Relaxed structures from a DFT study of these cases:
- Cl in place of one Si atom in the top plane of the Si-terminated Mo3Si(110) surface
- Cl in place of one Si atom 3.2 Å below the Si-terminated Mo3Si(110) surface

They can include metastable forms, forms that only their symmetry keeps from distorting, and reference structures, such as a clean host or a free molecule. Many lattices were held, and may come from another functional. Learned potentials proposed many of the starting structures, and made any amorphous part.

A slab (1 Cl, 36 Mo and 15 Si atoms), relaxed in rev-vdW-DF2 with the first 16 atoms held:
52
Lattice="8.4742 0 0 -2.8247 7.9895 0 0 0 23.9" pbc="T T F"
Si 0 0 5.5
Si 4.237 0 5.5
Si -1.412 3.995 5.5
Si 2.825 3.995 5.5
Mo 6.356 1.498 6.365
Mo 0.706 2.497 6.365
Mo 0.706 5.493 6.365
Mo 3.531 6.491 6.365
Mo 2.119 0 7.23
Mo 3.531 1.997 7.23
Mo 4.943 3.995 7.23
Mo -2.119 5.992 7.23
Mo 7.768 0.499 8.095
Mo -0.706 3.495 8.095
Mo 2.119 4.494 8.095
Mo 2.119 7.49 8.095
Si 1.41 2 8.931
Si 5.651 1.996 8.929
Si 0.003 5.989 8.927
Si 4.235 5.992 8.934
Mo 3.508 0.512 9.829
Mo 3.557 3.479 9.838
Mo 6.339 4.507 9.839
Mo -2.107 7.478 9.829
Mo 6.356 0.01 10.682
Mo 7.764 1.998 10.677
Mo 0.707 3.996 10.658
Mo 2.12 5.99 10.661
Mo 2.1 1.505 11.539
Mo 4.972 2.478 11.549
Mo 4.934 5.497 11.55
Mo -0.706 6.487 11.541
Si 8.46 0.014 12.439
Si -1.406 3.996 12.425
Si 2.824 3.995 12.397
Si 1.398 7.977 12.392
Mo 0.619 2.551 13.267
Mo 0.776 5.431 13.258
Mo 3.45 6.555 13.268
Mo 6.378 1.47 13.389
Mo 3.534 2.008 14.008
Mo 2.111 0 14.098
Mo 4.913 3.999 14.056
Mo 6.339 5.975 14.12
Mo 2.035 7.531 14.985
Mo 7.843 0.498 15.089
Mo -0.788 3.467 15.087
Mo 2.189 4.434 15.061
Si 1.494 2.032 15.614
Si 0.046 5.917 15.637
Si 4.18 6.024 15.645
Cl 6.857 1.92 16.894

A slab (1 Cl, 36 Mo and 15 Si atoms), relaxed in rev-vdW-DF2 with the first 16 atoms held:
52
Lattice="8.4742 0 0 -2.8247 7.9895 0 0 0 23.9" pbc="T T F"
Si 0 0 5.5
Si 4.237 0 5.5
Si -1.412 3.995 5.5
Si 2.825 3.995 5.5
Mo 6.356 1.498 6.365
Mo 0.706 2.497 6.365
Mo 0.706 5.493 6.365
Mo 3.531 6.491 6.365
Mo 2.119 0 7.23
Mo 3.531 1.997 7.23
Mo 4.943 3.995 7.23
Mo -2.119 5.992 7.23
Mo 7.768 0.499 8.095
Mo -0.706 3.495 8.095
Mo 2.119 4.494 8.095
Mo 2.119 7.49 8.095
Si 1.41 2.003 8.931
Si 5.648 1.998 8.936
Si 0.004 5.991 8.926
Si 4.232 5.995 8.934
Mo 3.511 0.516 9.829
Mo 3.557 3.481 9.842
Mo 6.342 4.509 9.83
Mo -2.102 7.481 9.821
Mo 6.348 0.011 10.684
Mo 7.759 2.006 10.679
Mo 0.704 3.996 10.662
Mo 2.119 5.987 10.659
Mo 2.105 1.508 11.546
Mo 4.934 5.498 11.534
Mo -0.712 6.488 11.54
Mo 4.975 2.49 11.572
Si 8.445 0.013 12.404
Si 2.849 3.997 12.417
Si 7.039 4.003 12.437
Si 1.403 7.982 12.391
Mo 0.623 2.557 13.255
Mo 0.78 5.425 13.253
Mo 3.446 6.514 13.264
Mo 6.39 1.454 13.4
Mo 3.508 2.01 14.036
Mo 2.119 0.018 14.082
Mo 6.324 6.002 14.087
Mo 4.945 3.966 14.193
Mo 7.932 0.393 14.992
Mo 2.025 7.553 14.966
Mo -0.744 3.567 15.05
Mo 2.156 4.452 15.077
Si 1.378 2.049 15.641
Si 0.042 5.978 15.614
Si 4.125 6.081 15.669
Cl 5.788 3.131 16.456

A slab (1 Cl, 36 Mo and 15 Si atoms), relaxed in rev-vdW-DF2 with the first 16 atoms held:
52
Lattice="8.4742 0 0 -2.8247 7.9895 0 0 0 23.9" pbc="T T F"
Si 0 0 5.5
Si 4.237 0 5.5
Si -1.412 3.995 5.5
Si 2.825 3.995 5.5
Mo 6.356 1.498 6.365
Mo 0.706 2.497 6.365
Mo 0.706 5.493 6.365
Mo 3.531 6.491 6.365
Mo 2.119 0 7.23
Mo 3.531 1.997 7.23
Mo 4.943 3.995 7.23
Mo -2.119 5.992 7.23
Mo 7.768 0.499 8.095
Mo -0.706 3.495 8.095
Mo 2.119 4.494 8.095
Mo 2.119 7.49 8.095
Si 1.412 1.998 8.928
Si 5.647 1.999 8.931
Si -0.005 5.996 8.933
Si 4.236 5.992 8.928
Mo 3.507 0.519 9.836
Mo 3.549 3.483 9.831
Mo 6.329 4.51 9.836
Mo -2.098 7.476 9.847
Mo 6.342 0.005 10.627
Mo 7.759 2.009 10.628
Mo 0.708 3.992 10.665
Mo 2.121 5.991 10.665
Mo 2.124 1.506 11.549
Mo 4.938 5.485 11.549
Mo -0.675 6.469 11.533
Mo 4.953 2.49 11.562
Si 4.25 0.003 12.411
Si 2.835 3.988 12.411
Si 7.063 3.982 12.411
Cl 8.36 0.077 13.032
Mo 6.424 1.45 13.263
Mo 0.657 2.578 13.292
Mo 0.804 5.423 13.277
Mo 3.438 6.511 13.293
Mo 3.527 1.999 14.131
Mo 4.94 3.998 14.131
Mo -2.057 5.927 14.167
Mo -0.626 7.953 14.166
Mo -0.785 3.568 15.073
Mo 2.203 4.434 15.104
Mo 2.023 7.54 15.073
Mo 7.829 0.456 15.299
Si 5.732 1.939 15.63
Si 1.353 2.025 15.709
Si 0.089 5.929 15.671
Si 4.191 6.038 15.71
